Relaxed structures from a DFT study of CH4 adsorbed on Mo(110) precovered with 7.1 CH3 per nm²

They can include metastable forms and reference structures, such as a clean host or a free molecule. Learned potentials proposed many of the starting structures, and made any amorphous part.

A slab (C9H28Mo64), relaxed in rev-vdW-DF2 with the first 32 atoms held:
101
Lattice="10.9074 0 0 -3.6358 10.2836 0 0 0 25" pbc="T T F"
Mo 0 0 6
Mo 2.727 0 6
Mo 5.454 0 6
Mo 8.181 0 6
Mo -0.909 2.571 6
Mo 1.818 2.571 6
Mo 4.545 2.571 6
Mo 7.272 2.571 6
Mo -1.818 5.142 6
Mo 0.909 5.142 6
Mo 3.636 5.142 6
Mo 6.363 5.142 6
Mo -2.727 7.713 6
Mo 0 7.713 6
Mo 2.727 7.713 6
Mo 5.454 7.713 6
Mo 0.909 1.285 8.226
Mo 3.636 1.285 8.226
Mo 6.363 1.285 8.226
Mo 9.089 1.285 8.226
Mo 0 3.856 8.226
Mo 2.727 3.856 8.226
Mo 5.454 3.856 8.226
Mo 8.181 3.856 8.226
Mo -0.909 6.427 8.226
Mo 1.818 6.427 8.226
Mo 4.545 6.427 8.226
Mo 7.272 6.427 8.226
Mo -1.818 8.998 8.226
Mo 0.909 8.998 8.226
Mo 3.636 8.998 8.226
Mo 6.363 8.998 8.226
Mo 5.421 0.007 10.458
Mo 8.175 0.009 10.479
Mo 10.896 0.006 10.473
Mo 7.262 2.547 10.454
Mo -0.902 2.576 10.451
Mo 1.835 2.554 10.47
Mo 4.533 2.561 10.456
Mo 9.082 5.137 10.451
Mo 0.919 5.166 10.453
Mo 3.647 5.151 10.456
Mo 6.346 5.159 10.47
Mo -2.715 7.706 10.473
Mo 0.006 7.704 10.479
Mo 2.759 7.706 10.458
Mo 5.453 7.733 10.46
Mo -0.908 10.264 10.46
Mo 0.867 1.24 12.582
Mo 6.359 1.356 12.64
Mo -0.021 3.777 12.6
Mo 2.68 3.801 12.592
Mo 5.5 3.91 12.592
Mo 8.2 3.938 12.601
Mo 1.822 6.356 12.639
Mo 7.315 6.473 12.584
Mo 0.937 8.997 12.566
Mo 3.608 9.001 12.566
Mo 9.004 1.348 12.741
Mo -0.822 6.364 12.74
Mo 6.362 8.94 12.655
Mo -1.818 9.056 12.655
Mo 3.634 1.331 12.758
Mo 4.546 6.38 12.758
C -0.177 2.146 14.383
C 8.357 5.578 14.388
C 4.771 8.325 14.382
C -0.231 9.663 14.384
C 7.613 1.414 14.643
C 3.086 2.594 14.624
C 5.094 5.115 14.623
C 0.571 6.297 14.642
H 6.49 1.25 14.735
H -0.005 3.197 14.749
H 2.681 3.656 14.686
H 5.5 4.053 14.685
H 1.694 6.46 14.733
H 8.181 4.529 14.759
H 5.739 8.764 14.766
H 3.958 8.934 14.848
H 0.589 9.059 14.844
H -1.194 9.209 14.766
H 3.472 0.365 14.883
H 0.618 1.529 14.862
H 9.799 1.819 14.878
H -1.613 5.9 14.876
H 7.569 6.205 14.867
H 4.694 7.336 14.874
H 8.026 0.592 15.25
H 2.358 2.042 15.235
H 7.775 2.359 15.188
H 4.032 2.643 15.186
H 4.149 5.066 15.186
H 0.411 5.352 15.186
H 5.823 5.667 15.233
H 0.16 7.118 15.251
H -3.286 9.557 15.931
C -3.405 9.683 17.016
H 6.568 10.221 17.22
H -2.559 10.256 17.414
H 7.47 8.697 17.495

A slab (C9H28Mo64), relaxed in rev-vdW-DF2 with the first 32 atoms held:
101
Lattice="10.9074 0 0 -3.6358 10.2836 0 0 0 25" pbc="T T F"
Mo 0 0 6
Mo 2.727 0 6
Mo 5.454 0 6
Mo 8.181 0 6
Mo -0.909 2.571 6
Mo 1.818 2.571 6
Mo 4.545 2.571 6
Mo 7.272 2.571 6
Mo -1.818 5.142 6
Mo 0.909 5.142 6
Mo 3.636 5.142 6
Mo 6.363 5.142 6
Mo -2.727 7.713 6
Mo 0 7.713 6
Mo 2.727 7.713 6
Mo 5.454 7.713 6
Mo 0.909 1.285 8.226
Mo 3.636 1.285 8.226
Mo 6.363 1.285 8.226
Mo 9.089 1.285 8.226
Mo 0 3.856 8.226
Mo 2.727 3.856 8.226
Mo 5.454 3.856 8.226
Mo 8.181 3.856 8.226
Mo -0.909 6.427 8.226
Mo 1.818 6.427 8.226
Mo 4.545 6.427 8.226
Mo 7.272 6.427 8.226
Mo -1.818 8.998 8.226
Mo 0.909 8.998 8.226
Mo 3.636 8.998 8.226
Mo 6.363 8.998 8.226
Mo 5.421 0.007 10.458
Mo 8.175 0.009 10.479
Mo 10.896 0.006 10.473
Mo 7.262 2.547 10.454
Mo -0.902 2.576 10.451
Mo 1.834 2.554 10.47
Mo 4.533 2.561 10.456
Mo 9.082 5.137 10.451
Mo 0.919 5.166 10.453
Mo 3.647 5.151 10.456
Mo 6.346 5.159 10.47
Mo -2.715 7.706 10.473
Mo 0.006 7.704 10.479
Mo 2.759 7.706 10.458
Mo 5.453 7.733 10.46
Mo -0.908 10.264 10.46
Mo 0.866 1.24 12.582
Mo 6.359 1.356 12.64
Mo -0.021 3.777 12.6
Mo 2.68 3.801 12.592
Mo 5.5 3.91 12.592
Mo 8.2 3.938 12.601
Mo 1.822 6.356 12.639
Mo 7.314 6.473 12.583
Mo 0.937 8.996 12.566
Mo 3.608 9.001 12.566
Mo 9.004 1.347 12.741
Mo -0.822 6.364 12.741
Mo 6.362 8.939 12.655
Mo -1.818 9.056 12.655
Mo 3.633 1.331 12.758
Mo 4.546 6.38 12.758
C -0.177 2.144 14.384
C 8.357 5.578 14.388
C 4.771 8.325 14.381
C -0.231 9.663 14.384
C 7.613 1.415 14.643
C 3.086 2.594 14.624
C 5.094 5.115 14.623
C 0.571 6.296 14.642
H 6.49 1.251 14.735
H -0.005 3.196 14.75
H 2.681 3.656 14.686
H 5.5 4.053 14.685
H 1.694 6.46 14.733
H 8.18 4.53 14.76
H 5.738 8.763 14.766
H 3.957 8.933 14.847
H 0.589 9.059 14.844
H -1.193 9.209 14.766
H 3.472 0.365 14.883
H 0.618 1.528 14.864
H 9.799 1.818 14.879
H -1.613 5.901 14.876
H 7.569 6.205 14.867
H 4.692 7.336 14.873
H 8.026 0.593 15.25
H 2.358 2.043 15.235
H 7.774 2.36 15.188
H 4.032 2.643 15.186
H 4.149 5.065 15.186
H 0.411 5.351 15.187
H 5.823 5.667 15.233
H 0.16 7.118 15.251
H -3.278 9.545 15.92
C -3.355 9.629 17.013
H 6.598 10.103 17.276
H -2.527 10.24 17.392
H 7.6 8.629 17.46

A slab (C9H28Mo64), relaxed in rev-vdW-DF2 with the first 32 atoms held:
101
Lattice="10.9074 0 0 -3.6358 10.2836 0 0 0 25" pbc="T T F"
Mo 0 0 6
Mo 2.727 0 6
Mo 5.454 0 6
Mo 8.181 0 6
Mo -0.909 2.571 6
Mo 1.818 2.571 6
Mo 4.545 2.571 6
Mo 7.272 2.571 6
Mo -1.818 5.142 6
Mo 0.909 5.142 6
Mo 3.636 5.142 6
Mo 6.363 5.142 6
Mo -2.727 7.713 6
Mo 0 7.713 6
Mo 2.727 7.713 6
Mo 5.454 7.713 6
Mo 0.909 1.285 8.226
Mo 3.636 1.285 8.226
Mo 6.363 1.285 8.226
Mo 9.089 1.285 8.226
Mo 0 3.856 8.226
Mo 2.727 3.856 8.226
Mo 5.454 3.856 8.226
Mo 8.181 3.856 8.226
Mo -0.909 6.427 8.226
Mo 1.818 6.427 8.226
Mo 4.545 6.427 8.226
Mo 7.272 6.427 8.226
Mo -1.818 8.998 8.226
Mo 0.909 8.998 8.226
Mo 3.636 8.998 8.226
Mo 6.363 8.998 8.226
Mo -0.006 7.734 10.44
Mo 5.474 7.714 10.44
Mo 0.004 0.004 10.457
Mo 5.463 0.011 10.469
Mo 1.802 2.582 10.482
Mo 4.518 2.571 10.473
Mo 7.278 2.582 10.456
Mo 9.997 2.566 10.465
Mo -1.796 5.142 10.467
Mo 0.919 5.137 10.485
Mo 3.634 5.15 10.463
Mo 6.358 5.127 10.456
Mo 2.712 7.73 10.469
Mo 8.173 7.699 10.453
Mo -0.899 10.256 10.455
Mo 4.542 10.275 10.451
Mo 6.37 1.233 12.623
Mo 0.901 1.265 12.585
Mo 9.123 1.296 12.614
Mo 3.621 1.372 12.613
Mo 8.087 3.85 12.625
Mo 5.518 3.856 12.65
Mo -0.94 6.364 12.607
Mo 4.509 6.389 12.603
Mo 1.806 6.482 12.565
Mo 7.256 6.483 12.638
Mo -1.775 9.032 12.603
Mo 3.658 9.011 12.584
Mo 6.335 8.951 12.631
Mo 2.758 3.834 12.764
Mo -0.042 3.884 12.754
Mo 0.85 9.011 12.762
C -0.277 1.911 14.397
C 2.958 5.811 14.397
C 2.647 9.84 14.419
C 6.691 3.653 14.605
C -0.551 5.161 14.646
C 6.639 7.517 14.577
C -0.534 9.044 14.646
H 3.675 1.535 14.728
H 9.627 1.499 14.723
C 3.314 2.603 14.652
H -0.914 6.231 14.716
H -1.666 8.976 14.711
H 6.357 0.602 14.816
H 7.783 3.853 14.794
H 3.928 6.216 14.786
H 2.179 6.514 14.8
H 6.569 8.632 14.772
H 0.469 1.23 14.881
H -0.188 2.883 14.918
H 2.806 4.856 14.933
H 3.517 9.303 14.877
H 1.743 9.412 14.898
H 6.495 2.704 15.133
H 6.18 4.471 15.149
H 5.777 7.085 15.113
H 7.562 7.228 15.119
H 2.384 2.616 15.246
H 4.095 3.15 15.204
H -1.312 4.625 15.235
H 0.39 5.164 15.223
H -0.191 8.164 15.216
H -0.318 9.944 15.243
H 5.309 10.062 16.535
H 8.102 1.337 16.805
C 8.645 0.516 17.29
H 9.538 0.914 17.787
H 7.995 0.036 18.031

A slab (C9H28Mo64), relaxed in rev-vdW-DF2 with the first 32 atoms held:
101
Lattice="10.9074 0 0 -3.6358 10.2836 0 0 0 25" pbc="T T F"
Mo 0 0 6
Mo 2.727 0 6
Mo 5.454 0 6
Mo 8.181 0 6
Mo -0.909 2.571 6
Mo 1.818 2.571 6
Mo 4.545 2.571 6
Mo 7.272 2.571 6
Mo -1.818 5.142 6
Mo 0.909 5.142 6
Mo 3.636 5.142 6
Mo 6.363 5.142 6
Mo -2.727 7.713 6
Mo 0 7.713 6
Mo 2.727 7.713 6
Mo 5.454 7.713 6
Mo 0.909 1.285 8.226
Mo 3.636 1.285 8.226
Mo 6.363 1.285 8.226
Mo 9.089 1.285 8.226
Mo 0 3.856 8.226
Mo 2.727 3.856 8.226
Mo 5.454 3.856 8.226
Mo 8.181 3.856 8.226
Mo -0.909 6.427 8.226
Mo 1.818 6.427 8.226
Mo 4.545 6.427 8.226
Mo 7.272 6.427 8.226
Mo -1.818 8.998 8.226
Mo 0.909 8.998 8.226
Mo 3.636 8.998 8.226
Mo 6.363 8.998 8.226
Mo 5.458 0.003 10.449
Mo 9.075 5.165 10.443
Mo 2.727 7.704 10.449
Mo 0.004 0.005 10.472
Mo 1.824 2.58 10.45
Mo 4.542 2.558 10.453
Mo 7.261 2.575 10.477
Mo 9.998 2.567 10.47
Mo 3.666 5.141 10.451
Mo 6.352 5.13 10.464
Mo 0.896 5.155 10.464
Mo 0.013 7.714 10.452
Mo 5.461 7.719 10.465
Mo 8.172 7.715 10.494
Mo -0.925 10.28 10.455
Mo 4.562 10.254 10.46
Mo 3.676 1.29 12.617
Mo 6.326 1.262 12.591
Mo 2.651 3.833 12.601
Mo 8.155 3.802 12.621
Mo -0.018 3.903 12.578
Mo 1.826 6.435 12.579
Mo 4.515 6.365 12.613
Mo 7.311 6.448 12.603
Mo 0.875 8.95 12.617
Mo 3.658 9.031 12.609
Mo -1.812 9.066 12.576
Mo 0.919 1.298 12.684
Mo 9.065 1.371 12.662
Mo 5.383 3.889 12.74
Mo -0.967 6.431 12.767
Mo 6.29 9.062 12.764
C 5.137 1.85 14.438
C 1.168 3.285 14.426
C 0.849 7.319 14.413
C -2.848 9.807 14.435
C 8.541 2.454 14.617
C 4.868 5.132 14.642
C 4.898 9.148 14.641
H 4.095 1.498 14.717
H 4.567 6.221 14.73
H 7.439 6.455 14.713
C 8.572 6.452 14.65
H 0.912 8.4 14.739
H 3.767 9.049 14.712
H 8.216 3.526 14.767
H 2.141 3.748 14.752
H 0.751 0.517 14.927
H 5.244 2.829 14.94
H 0.387 3.945 14.882
H 1.727 6.83 14.904
H -0.048 6.92 14.924
H -1.939 9.314 14.858
H 7.194 9.254 14.86
H 5.804 1.14 14.973
H 1.122 2.324 14.971
H 7.779 1.881 15.168
H 9.495 2.384 15.17
H 4.072 4.616 15.204
H 5.802 5.073 15.227
H 8.864 5.551 15.215
H 5.262 8.292 15.237
H 5.102 10.076 15.198
H -2.075 7.334 15.255
H -0.209 10.111 16.294
H 1.179 9.564 17.284
C 0.093 9.723 17.276
H -0.417 8.771 17.464
H 3.458 0.163 18.053
